Relaxed structures from a DFT study of a Ga dangling bond (backed by three N) near the interface of SiO2 on the polar faces of GaN

They can include metastable forms and reference structures, such as a clean host or a free molecule. Learned potentials proposed many of the starting structures, and made any amorphous part.

A reaction's end (Ga79H7N75O73Si33, charge +1), relaxed in r2SCAN:
267
Lattice="11.4786 0 0 -0.4415 11.4701 0 0.483 -0.349 25.1699" pbc="T T T"
N 2.275 8.838 0.432
N 8.43 7.188 0.508
N 4.564 11.097 0.594
N 9.352 4.17 0.689
N 6.222 4.866 0.739
N 3.197 5.719 0.7
N 0.091 6.467 0.697
N 5.383 7.995 0.674
N 1.854 0.445 0.841
N 0.981 3.453 0.838
N 10.677 9.544 0.817
N 7.689 10.34 0.839
N 10.285 1.177 0.901
N 7.165 1.91 0.892
N 4.078 2.706 0.96
Ga 1.852 7.045 1.246
Ga 10.224 7.716 1.238
Ga 4.045 9.331 1.204
Ga 3.686 0.865 1.332
Ga 11.094 4.725 1.343
Ga 7.986 5.417 1.257
Ga 7.168 8.533 1.312
Ga 0.995 10.074 1.306
Ga 6.726 0.097 1.373
Ga 8.945 2.418 1.422
Ga 2.733 3.982 1.42
Ga 4.969 6.187 1.357
Ga 0.534 1.689 1.491
Ga 5.848 3.17 1.514
Ga 9.424 10.874 1.477
N 8.024 5.47 3.249
N 1.865 7.016 3.235
N 10.217 7.747 3.231
N 4.059 9.291 3.209
N 6.716 0.096 3.338
N 3.644 0.865 3.322
N 11.113 4.699 3.306
N 4.952 6.229 3.303
N 7.156 8.51 3.268
N 0.987 10.043 3.272
N 0.549 1.653 3.415
N 8.915 2.414 3.378
N 5.832 3.166 3.433
N 2.733 3.952 3.358
N 9.383 10.819 3.403
Ga 1.877 0.349 3.947
Ga 9.342 4.215 3.946
Ga 3.182 5.742 3.932
Ga 0.086 6.496 3.885
Ga 8.473 7.234 3.918
Ga 5.381 8.021 3.903
Ga 2.314 8.784 3.905
Ga 10.704 9.511 3.923
Ga 7.601 10.287 3.95
Ga 4.508 11.052 3.941
Ga 10.25 1.143 4.002
Ga 7.155 1.875 3.992
Ga 4.047 2.652 3.986
Ga 0.966 3.452 3.979
Ga 6.281 4.971 3.966
N 1.857 0.341 5.912
N 7.137 1.881 5.936
N 0.964 3.43 5.918
N 9.337 4.21 5.903
N 6.269 4.965 5.922
N 3.194 5.719 5.887
N 0.09 6.485 5.867
N 8.47 7.24 5.888
N 5.392 8.008 5.881
N 2.314 8.781 5.873
N 10.704 9.515 5.88
N 7.599 10.283 5.912
N 4.508 11.05 5.917
N 10.242 1.125 5.954
N 4.041 2.653 5.951
Ga 6.724 0.09 6.538
Ga 3.615 0.851 6.535
Ga 0.548 1.639 6.527
Ga 8.902 2.418 6.517
Ga 5.823 3.179 6.538
Ga 2.715 3.954 6.545
Ga 11.111 4.696 6.513
Ga 1.87 6.993 6.485
Ga 10.233 7.751 6.519
Ga 7.153 8.507 6.549
Ga 4.075 9.262 6.539
Ga 0.974 10.028 6.532
Ga 9.378 10.778 6.521
Ga 8.021 5.474 6.57
Ga 4.947 6.233 6.554
N 1.896 6.985 8.421
N 6.735 0.092 8.505
N 3.601 0.842 8.516
N 0.548 1.629 8.489
N 8.881 2.415 8.452
N 5.809 3.184 8.503
N 2.686 3.952 8.508
N 11.105 4.667 8.466
N 8.001 5.469 8.541
N 4.949 6.222 8.53
N 10.225 7.746 8.483
N 7.161 8.509 8.524
N 4.088 9.249 8.521
N 0.967 10.016 8.511
N 9.398 10.76 8.481
Ga 10.217 1.125 8.992
Ga 4.024 2.677 9.04
Ga 0.124 6.471 8.986
Ga 1.814 0.325 9.129
Ga 7.134 1.899 9.105
Ga 9.335 4.181 9.115
Ga 2.294 8.737 9.111
Ga 7.64 10.29 9.146
Ga 4.528 11.049 9.063
Ga 0.929 3.408 9.162
Ga 6.242 4.951 9.213
Ga 3.18 5.723 9.17
Ga 8.475 7.239 9.19
Ga 5.428 7.975 9.188
Ga 10.704 9.488 9.188
N 10.176 1.135 10.872
N 0.194 6.47 10.854
N 3.978 2.653 10.975
N 7.096 1.904 11.07
N 9.319 4.172 11.059
N 3.196 5.692 11.115
N 2.328 8.734 11.063
N 7.698 10.324 11.099
N 4.512 11.056 11.075
N 1.808 0.314 11.171
N 0.862 3.373 11.212
N 6.197 4.922 11.237
N 8.473 7.232 11.175
N 5.455 7.994 11.219
N 10.747 9.437 11.26
Ga 3.599 0.861 11.398
Ga 4.079 9.252 11.472
Ga 8.894 2.382 11.649
Ga 11.063 4.801 11.598
Ga 6.765 0.106 11.679
Ga 0.369 1.518 11.702
Ga 5.736 3.099 11.65
Ga 2.662 3.934 11.738
Ga 10.315 7.544 11.666
Ga 9.497 10.865 11.665
Ga 7.998 5.418 11.788
Ga 1.853 6.946 11.78
Ga 7.238 8.582 11.885
Ga 1.055 9.963 11.903
Ga 4.896 6.221 11.958
O 10.62 6.021 13.048
O 10.994 0.368 13.167
H 3.971 2.812 13.281
H 2.787 3.721 13.281
H 1.666 6.93 13.295
O 8.989 2.059 13.428
O 4.853 2.36 13.399
O 6.653 -0.046 13.45
O 8.179 5.332 13.584
O 1.599 9.854 13.624
O 7.359 9.003 13.66
O 4.837 6.336 13.782
Si 9.863 0.983 14.244
Si 9.604 5.607 14.266
Si 7.083 10.432 14.385
O 8.534 11.163 14.698
O 3.285 8.151 14.842
Si 2.468 9.552 14.94
O 6.182 3.739 15.025
O 10.154 4.302 15.021
O 3.594 10.731 15.029
Si 5.069 2.579 15.076
Si 3.984 6.711 15.107
O 2.82 5.563 15.285
O 9.665 6.892 15.257
O 10.618 1.728 15.465
O 3.598 3.04 15.52
O 1.028 3.544 15.677
O 6.159 10.311 15.72
O 5.524 1.261 15.834
Si 10.936 3.248 15.96
Si 2.495 4.145 15.991
Si 4.798 11.129 16.041
O 7.455 5.94 16.097
Si 6.898 4.422 16.303
O 1.589 9.547 16.284
O 4.828 6.803 16.529
Si 8.614 7.048 16.468
O 8.278 8.624 16.667
O 8.01 3.377 16.797
O 10.586 9.949 16.889
O 5.72 4.522 17.418
O 10.454 3.387 17.517
Si 0.578 9.616 17.524
Si 9.106 9.742 17.524
O 4.321 10.836 17.547
O 2.575 4.318 17.561
O 8.21 11.079 17.713
Si 5.332 6.034 17.898
O 9.209 6.575 17.896
Si 8.934 3.284 18.134
O 0.577 8.187 18.311
O 1.037 10.804 18.547
O 6.677 6.547 18.697
O 8.665 1.909 18.917
Si 8.105 0.4 19.043
Si 2.812 4.982 18.995
O 4.118 5.951 18.952
O 9.439 9.265 19.042
Si 4.975 -0.132 19.078
O 8.466 4.475 19.139
Si 8.211 6.082 19.087
O 6.514 0.34 19.177
O 4.083 1.205 19.31
O 1.526 5.878 19.366
Si 1.032 7.388 19.654
O 3.057 3.724 19.951
O 4.134 10.086 20.049
Si 1.291 -0.062 20.052
O 1.691 1.502 20.193
Si 3.189 2.156 20.284
O 2.283 8.191 20.273
Si 9.516 10.168 20.396
O 8.244 11.158 20.383
O 8.632 6.739 20.486
O 10.802 11.14 20.487
O 11.264 7.225 20.691
Si 2.944 9.481 20.987
O 1.82 10.642 21.093
Si 9.809 7.443 21.345
O 9.539 9.031 21.528
O 3.942 2.207 21.707
O 5.351 0.039 22.32
O 3.269 8.992 22.511
Si 4.816 1.461 22.82
O 9.686 6.776 22.843
O 5.735 8.938 23.39
O 4.914 4.466 23.482
O 11.046 4.565 23.526
O 2.312 5.009 23.543
O 1.143 7.614 23.472
O 6.021 2.22 23.606
O 9.748 2.209 23.607
O 8.349 4.41 23.619
O 6.962 6.543 23.641
O 1.098 1.177 23.72
O 7.765 -0.261 23.8
O 4.254 6.898 23.784
O 8.299 8.618 23.827
Si 2.276 8.692 23.78
O 9.89 10.638 23.833
Ga 5.58 10.675 23.764
O 3.681 0.979 23.948
Ga 0.749 5.874 23.902
Si 8.515 7.033 23.937
O 1.572 10.168 23.88
Si 9.771 3.75 24.031
Ga 6.59 3.994 23.958
Ga 10.832 0.88 24.093
Si 3.76 5.364 24.068
Si 5.719 7.537 24.069
Si 2.277 0.249 24.246
Si 8.421 10.153 24.237
H 7.614 1.529 25.035
H 1.474 3.046 24.984
H 11.108 9.321 24.97
H 4.655 2.384 25.116

A reaction's end (Ga79H7N75O73Si33, charge +1), relaxed in r2SCAN:
267
Lattice="11.4786 0 0 -0.4415 11.4701 0 0.483 -0.349 25.1699" pbc="T T T"
N 2.3 8.852 0.436
N 8.456 7.206 0.51
N 4.592 11.118 0.603
N 9.379 4.187 0.702
N 6.246 4.886 0.748
N 3.22 5.738 0.719
N 0.115 6.485 0.717
N 5.408 8.015 0.686
N 1.885 0.465 0.85
N 10.707 9.567 0.825
N 7.72 10.358 0.844
N 10.312 1.192 0.907
N 7.194 1.93 0.898
N 1.007 3.473 0.851
N 4.107 2.728 0.97
Ga 10.25 7.739 1.248
Ga 4.07 9.352 1.211
Ga 3.716 0.887 1.343
Ga 8.012 5.437 1.262
Ga 1.877 7.067 1.26
Ga 7.196 8.552 1.319
Ga 1.026 10.093 1.312
Ga 6.756 0.117 1.379
Ga 8.975 2.435 1.431
Ga 2.76 4.001 1.436
Ga 11.12 4.744 1.358
Ga 4.995 6.207 1.369
Ga 0.561 1.708 1.498
Ga 5.877 3.19 1.523
Ga 9.452 10.893 1.49
N 10.247 7.779 3.243
N 4.088 9.321 3.218
N 6.749 0.123 3.345
N 3.675 0.894 3.333
N 11.144 4.726 3.322
N 8.056 5.499 3.257
N 4.982 6.259 3.315
N 1.895 7.049 3.251
N 7.187 8.539 3.277
N 1.018 10.073 3.28
N 0.58 1.682 3.424
N 8.948 2.44 3.389
N 5.864 3.193 3.442
N 2.763 3.981 3.375
N 9.415 10.848 3.418
Ga 3.212 5.774 3.943
Ga 0.115 6.527 3.894
Ga 8.503 7.264 3.929
Ga 5.411 8.054 3.912
Ga 2.345 8.82 3.921
Ga 10.739 9.542 3.94
Ga 1.909 0.378 3.956
Ga 10.284 1.172 4.017
Ga 7.188 1.901 4.003
Ga 4.08 2.681 3.997
Ga 0.996 3.478 3.994
Ga 9.371 4.242 3.956
Ga 6.314 5 3.971
Ga 7.633 10.317 3.963
Ga 4.541 11.081 3.951
N 1.893 0.379 5.919
N 7.174 1.913 5.946
N 0.995 3.462 5.937
N 9.368 4.244 5.915
N 6.305 5.002 5.925
N 3.226 5.762 5.902
N 0.122 6.523 5.877
N 8.503 7.277 5.9
N 5.425 8.052 5.893
N 2.349 8.83 5.891
N 10.746 9.556 5.901
N 7.634 10.322 5.926
N 4.545 11.088 5.924
N 10.283 1.161 5.971
N 4.075 2.692 5.961
Ga 3.65 0.885 6.543
Ga 8.938 2.45 6.531
Ga 5.863 3.216 6.54
Ga 2.749 3.993 6.548
Ga 11.142 4.735 6.518
Ga 1.9 7.043 6.489
Ga 10.266 7.791 6.529
Ga 9.412 10.817 6.538
Ga 6.755 0.126 6.561
Ga 0.59 1.666 6.551
Ga 8.053 5.51 6.583
Ga 4.989 6.274 6.552
Ga 7.187 8.547 6.562
Ga 4.111 9.309 6.564
Ga 1.012 10.079 6.566
N 1.922 7.051 8.426
N 6.765 0.133 8.527
N 3.643 0.889 8.507
N 0.604 1.658 8.523
N 8.923 2.449 8.466
N 5.852 3.224 8.499
N 2.72 4.005 8.522
N 11.135 4.716 8.476
N 4.999 6.273 8.527
N 10.261 7.795 8.492
N 7.198 8.554 8.536
N 9.433 10.806 8.496
N 8.033 5.506 8.556
N 4.126 9.308 8.55
N 1.014 10.09 8.555
Ga 10.263 1.164 9.014
Ga 4.071 2.704 9.023
Ga 0.155 6.522 8.996
Ga 7.169 1.94 9.126
Ga 0.948 3.447 9.135
Ga 9.366 4.215 9.124
Ga 3.224 5.802 9.122
Ga 2.333 8.798 9.138
Ga 4.55 11.121 9.12
Ga 1.907 0.39 9.224
Ga 6.269 4.981 9.228
Ga 8.511 7.282 9.195
Ga 5.465 8.028 9.199
Ga 10.744 9.54 9.202
Ga 7.674 10.336 9.163
N 10.238 1.183 10.895
N 4.008 2.735 10.937
N 0.226 6.52 10.867
N 7.127 1.951 11.082
N 9.362 4.2 11.067
N 3.24 5.782 11.077
N 2.373 8.79 11.097
N 7.741 10.363 11.118
N 4.54 11.143 11.113
N 8.508 7.267 11.179
N 5.485 8.044 11.232
N 1.934 0.403 11.294
N 0.904 3.425 11.257
N 6.217 4.95 11.251
N 10.79 9.486 11.252
Ga 2.713 4.007 11.432
Ga 4.128 9.334 11.488
Ga 11.09 4.854 11.613
Ga 6.807 0.153 11.703
Ga 3.751 1.019 11.747
Ga 0.426 1.539 11.737
Ga 8.925 2.412 11.668
Ga 5.745 3.118 11.735
Ga 10.345 7.599 11.673
Ga 9.534 10.903 11.679
Ga 8.023 5.447 11.767
Ga 1.885 7.008 11.78
Ga 7.274 8.617 11.892
Ga 1.092 10.027 11.924
Ga 4.942 6.272 11.958
O 10.628 6.046 13.061
O 10.978 0.342 13.19
O 4.837 2.082 13.207
H 1.718 6.833 13.289
O 8.948 1.997 13.432
H 2.881 3.783 13.374
H 2.733 4.535 13.368
O 6.648 -0.121 13.452
O 8.179 5.298 13.556
O 7.362 8.948 13.684
O 1.458 9.745 13.666
O 4.743 6.293 13.779
Si 9.597 5.58 14.249
Si 9.828 0.933 14.259
Si 7.063 10.375 14.406
O 8.508 11.114 14.728
Si 4.95 2.435 14.822
O 6.053 3.638 14.875
O 3.176 8.073 14.88
Si 2.384 9.487 14.947
O 10.142 4.249 14.961
O 3.542 10.64 14.951
Si 3.918 6.661 15.128
O 3.478 2.948 15.281
O 2.778 5.484 15.33
O 9.615 6.832 15.271
O 10.58 1.681 15.476
O 0.972 3.504 15.7
O 6.097 10.266 15.716
O 5.392 1.209 15.753
Si 10.878 3.207 15.95
Si 2.475 4.024 15.979
O 7.365 5.844 16.024
Si 4.719 11.082 15.987
Si 6.779 4.316 16.168
O 1.543 9.545 16.308
Si 8.515 6.949 16.441
O 4.771 6.769 16.534
O 7.904 3.294 16.7
O 8.183 8.526 16.652
O 10.505 9.863 16.849
O 5.617 4.439 17.299
O 10.341 3.358 17.483
O 2.648 4.092 17.548
Si 0.494 9.581 17.514
Si 9.025 9.65 17.488
O 4.207 10.802 17.489
O 8.12 10.979 17.67
Si 5.268 5.93 17.862
O 9.116 6.466 17.862
Si 8.808 3.203 18.057
O 0.52 8.154 18.301
O 0.914 10.785 18.533
O 6.602 6.437 18.675
O 8.563 1.818 18.828
O 4.066 5.819 18.927
Si 4.869 -0.182 19.024
Si 8.007 0.31 18.986
Si 2.752 4.864 18.954
O 9.375 9.191 19.007
O 6.416 0.262 19.121
O 8.339 4.365 19.091
Si 8.134 5.976 19.062
O 1.457 5.795 19.205
O 3.992 1.161 19.283
Si 0.989 7.296 19.598
O 2.906 3.656 19.989
O 4.024 10.043 20.005
Si 1.193 -0.144 20.064
O 2.268 8.041 20.24
O 1.643 1.397 20.281
Si 3.124 2.091 20.302
O 8.142 11.072 20.332
Si 9.428 10.101 20.359
O 8.597 6.628 20.454
O 10.691 11.1 20.479
O 11.23 7.131 20.651
Si 2.87 9.372 20.942
O 1.679 10.461 21.059
Si 9.77 7.364 21.3
O 9.478 8.95 21.478
O 3.956 2.18 21.68
O 5.355 0.031 22.327
O 3.249 8.928 22.466
Si 4.838 1.466 22.81
O 9.663 6.747 22.82
O 5.733 8.952 23.403
O 4.921 4.461 23.507
O 11.065 4.583 23.54
O 1.125 7.641 23.504
O 6.052 2.229 23.578
O 9.776 2.221 23.621
O 8.366 4.413 23.635
O 2.327 5.032 23.562
O 1.125 1.187 23.73
O 6.974 6.554 23.653
O 7.792 -0.252 23.803
O 4.275 6.904 23.799
O 8.321 8.629 23.831
Si 2.291 8.696 23.775
O 9.917 10.645 23.826
Ga 5.605 10.692 23.772
Ga 0.763 5.892 23.921
Si 8.529 7.042 23.937
O 1.64 10.193 23.875
O 3.707 1.019 23.957
Si 9.793 3.762 24.044
Ga 6.607 3.998 23.963
Ga 10.859 0.888 24.098
Si 3.777 5.375 24.088
Si 5.736 7.552 24.082
Si 8.449 10.164 24.24
Si 2.313 0.273 24.256
H 7.646 1.55 25.041
H 1.502 3.071 24.997
H 11.134 9.34 24.978
H 4.67 2.406 25.124

A reaction's end (Ga79H7N75O73Si33, charge +1), relaxed in HSE06:
267
Lattice="11.4786 0 0 -0.4415 11.4701 0 0.483 -0.349 25.1699" pbc="T T T"
N 2.3 8.862 0.45
N 8.453 7.219 0.521
N 4.585 11.129 0.614
N 9.377 4.197 0.709
N 3.219 5.744 0.723
N 0.116 6.493 0.728
N 5.406 8.025 0.699
N 6.243 4.893 0.752
N 10.705 9.577 0.834
N 1.886 0.474 0.853
N 10.306 1.202 0.917
N 7.191 1.938 0.907
N 1.004 3.48 0.858
N 7.712 10.365 0.857
N 4.105 2.731 0.973
Ga 4.069 9.362 1.224
Ga 8.008 5.445 1.269
Ga 1.877 7.074 1.271
Ga 10.25 7.748 1.26
Ga 7.192 8.56 1.333
Ga 1.024 10.102 1.321
Ga 6.75 0.126 1.391
Ga 3.712 0.894 1.361
Ga 8.97 2.445 1.441
Ga 2.758 4.006 1.439
Ga 11.118 4.751 1.368
Ga 4.993 6.214 1.375
Ga 0.558 1.715 1.502
Ga 5.873 3.197 1.528
Ga 9.448 10.901 1.497
N 10.246 7.783 3.25
N 4.085 9.325 3.226
N 3.672 0.897 3.34
N 11.141 4.731 3.326
N 8.053 5.503 3.261
N 4.98 6.264 3.318
N 1.893 7.053 3.255
N 7.184 8.543 3.285
N 1.016 10.077 3.285
N 6.744 0.128 3.352
N 0.577 1.685 3.424
N 8.945 2.446 3.394
N 5.861 3.199 3.443
N 2.76 3.985 3.374
N 9.412 10.852 3.421
Ga 3.21 5.777 3.946
Ga 0.114 6.53 3.902
Ga 8.501 7.267 3.935
Ga 5.407 8.056 3.921
Ga 2.342 8.822 3.928
Ga 10.736 9.547 3.944
Ga 1.905 0.383 3.963
Ga 10.281 1.176 4.02
Ga 7.184 1.907 4.007
Ga 4.077 2.687 4
Ga 0.993 3.481 3.995
Ga 9.369 4.248 3.961
Ga 6.31 5.004 3.977
Ga 7.63 10.322 3.968
Ga 4.537 11.085 3.96
N 1.89 0.38 5.92
N 7.169 1.916 5.947
N 0.992 3.463 5.93
N 9.366 4.246 5.916
N 6.3 5.002 5.928
N 3.223 5.763 5.897
N 0.122 6.523 5.881
N 8.501 7.277 5.902
N 5.42 8.05 5.899
N 2.346 8.826 5.896
N 10.742 9.555 5.902
N 7.63 10.322 5.926
N 4.54 11.088 5.929
N 10.28 1.163 5.97
N 4.072 2.693 5.954
Ga 3.646 0.892 6.546
Ga 8.934 2.452 6.528
Ga 5.854 3.216 6.546
Ga 2.746 3.993 6.546
Ga 11.142 4.732 6.523
Ga 1.9 7.036 6.498
Ga 10.265 7.789 6.531
Ga 9.409 10.818 6.535
Ga 6.752 0.128 6.558
Ga 0.588 1.671 6.553
Ga 8.049 5.509 6.582
Ga 4.98 6.27 6.56
Ga 7.184 8.546 6.56
Ga 4.106 9.309 6.565
Ga 1.01 10.078 6.563
N 1.924 7.036 8.435
N 6.763 0.131 8.52
N 3.639 0.894 8.505
N 0.601 1.66 8.516
N 8.918 2.448 8.46
N 5.84 3.221 8.501
N 2.716 4.002 8.494
N 11.136 4.711 8.474
N 4.988 6.264 8.531
N 10.26 7.789 8.494
N 7.196 8.55 8.533
N 1.013 10.081 8.547
N 9.43 10.803 8.491
N 8.03 5.503 8.553
N 4.121 9.306 8.553
Ga 10.262 1.165 8.999
Ga 4.048 2.72 9.047
Ga 0.154 6.513 8.992
Ga 7.163 1.94 9.116
Ga 9.367 4.213 9.115
Ga 2.326 8.786 9.13
Ga 4.546 11.126 9.104
Ga 1.9 0.386 9.202
Ga 0.97 3.451 9.162
Ga 6.267 4.976 9.222
Ga 3.216 5.762 9.153
Ga 8.507 7.276 9.188
Ga 5.461 8.017 9.185
Ga 10.742 9.539 9.189
Ga 7.67 10.334 9.155
N 10.228 1.175 10.88
N 3.984 2.748 10.943
N 0.22 6.514 10.87
N 7.123 1.948 11.068
N 9.352 4.198 11.059
N 3.235 5.751 11.091
N 2.366 8.781 11.097
N 7.736 10.361 11.109
N 4.531 11.14 11.097
N 0.893 3.42 11.193
N 6.221 4.946 11.248
N 8.506 7.261 11.178
N 5.482 8.041 11.219
N 10.788 9.481 11.239
N 1.922 0.392 11.273
Ga 4.126 9.331 11.441
Ga 8.919 2.406 11.649
Ga 11.094 4.827 11.588
Ga 10.341 7.6 11.642
Ga 6.797 0.154 11.683
Ga 3.734 1.026 11.686
Ga 0.429 1.564 11.672
Ga 5.723 3.11 11.707
Ga 2.707 3.981 11.749
Ga 1.897 6.981 11.734
Ga 9.534 10.901 11.659
Ga 8.024 5.439 11.765
Ga 4.929 6.261 11.913
Ga 7.269 8.617 11.875
Ga 1.085 10.027 11.909
O 10.655 6.007 13.068
O 10.957 0.318 13.169
O 4.895 2.095 13.209
H 2.664 3.956 13.293
H 1.711 6.82 13.277
O 6.64 -0.13 13.432
O 8.963 2.003 13.419
O 8.198 5.29 13.559
O 7.356 8.951 13.67
O 1.476 9.728 13.656
O 4.786 6.361 13.778
Si 9.826 0.921 14.23
Si 9.613 5.564 14.243
H 2.138 5.736 14.408
Si 7.058 10.377 14.382
O 8.49 11.124 14.722
Si 4.993 2.442 14.802
O 6.079 3.65 14.916
O 3.188 8.1 14.931
O 10.163 4.251 14.993
Si 2.371 9.519 14.955
O 3.526 10.66 14.979
Si 4.027 6.761 15.114
O 2.692 5.544 15.2
O 3.539 2.983 15.317
O 9.623 6.812 15.276
O 10.587 1.663 15.454
O 0.976 3.473 15.726
O 6.09 10.257 15.692
O 5.397 1.214 15.75
Si 2.468 3.974 15.941
Si 10.863 3.174 15.954
Si 4.731 11.091 15.985
O 7.366 5.84 16.055
Si 6.806 4.305 16.206
O 1.521 9.538 16.306
Si 8.535 6.931 16.452
O 4.74 6.684 16.56
O 7.938 3.291 16.727
O 8.192 8.501 16.679
O 10.497 9.847 16.861
O 2.711 4.342 17.439
O 5.664 4.414 17.358
O 10.365 3.309 17.497
Si 0.484 9.573 17.523
Si 9.022 9.635 17.506
O 4.248 10.79 17.493
O 8.113 10.959 17.692
Si 5.307 5.894 17.915
O 9.142 6.441 17.866
Si 8.834 3.182 18.083
O 0.531 8.148 18.311
O 0.903 10.781 18.529
O 6.639 6.429 18.693
O 8.573 1.801 18.846
Si 2.78 4.907 18.947
Si 4.891 -0.206 19.031
Si 8.016 0.296 19.008
O 4.117 5.826 18.994
O 9.385 9.189 19.023
O 8.38 4.351 19.113
Si 8.173 5.96 19.077
O 6.428 0.252 19.151
O 1.48 5.805 19.237
O 3.997 1.125 19.273
Si 0.995 7.305 19.62
O 2.906 3.606 19.851
O 4.044 10.022 20.009
Si 1.199 -0.152 20.061
O 2.279 8.046 20.245
O 1.65 1.388 20.267
Si 3.133 2.069 20.272
O 8.157 11.066 20.349
Si 9.441 10.095 20.373
O 8.626 6.619 20.462
O 10.704 11.09 20.486
O 11.242 7.134 20.669
Si 2.885 9.369 20.953
O 1.699 10.461 21.043
Si 9.781 7.363 21.321
O 9.49 8.946 21.487
O 3.959 2.204 21.645
O 5.336 0.054 22.346
O 3.249 8.925 22.472
Si 4.82 1.494 22.804
O 9.655 6.759 22.837
O 5.725 8.969 23.423
O 4.931 4.506 23.498
O 1.136 7.65 23.523
O 9.784 2.244 23.625
O 6.029 2.261 23.566
O 8.365 4.427 23.648
O 11.06 4.605 23.552
O 2.336 5.05 23.563
O 1.111 1.18 23.742
O 6.97 6.574 23.665
O 7.78 -0.242 23.823
O 4.27 6.929 23.821
O 8.314 8.642 23.84
Si 2.303 8.701 23.793
Ga 5.595 10.71 23.786
O 9.899 10.659 23.844
O 3.682 1.064 23.942
Ga 0.773 5.901 23.939
O 1.669 10.205 23.878
Ga 6.604 4.018 23.968
Si 8.522 7.057 23.954
Ga 10.846 0.899 24.112
Si 9.793 3.78 24.055
Si 3.781 5.396 24.096
Si 5.734 7.569 24.1
Si 2.312 0.285 24.265
Si 8.436 10.173 24.26
H 1.497 3.075 25.006
H 11.131 9.349 24.989
H 7.647 1.553 25.053
H 4.665 2.397 25.129
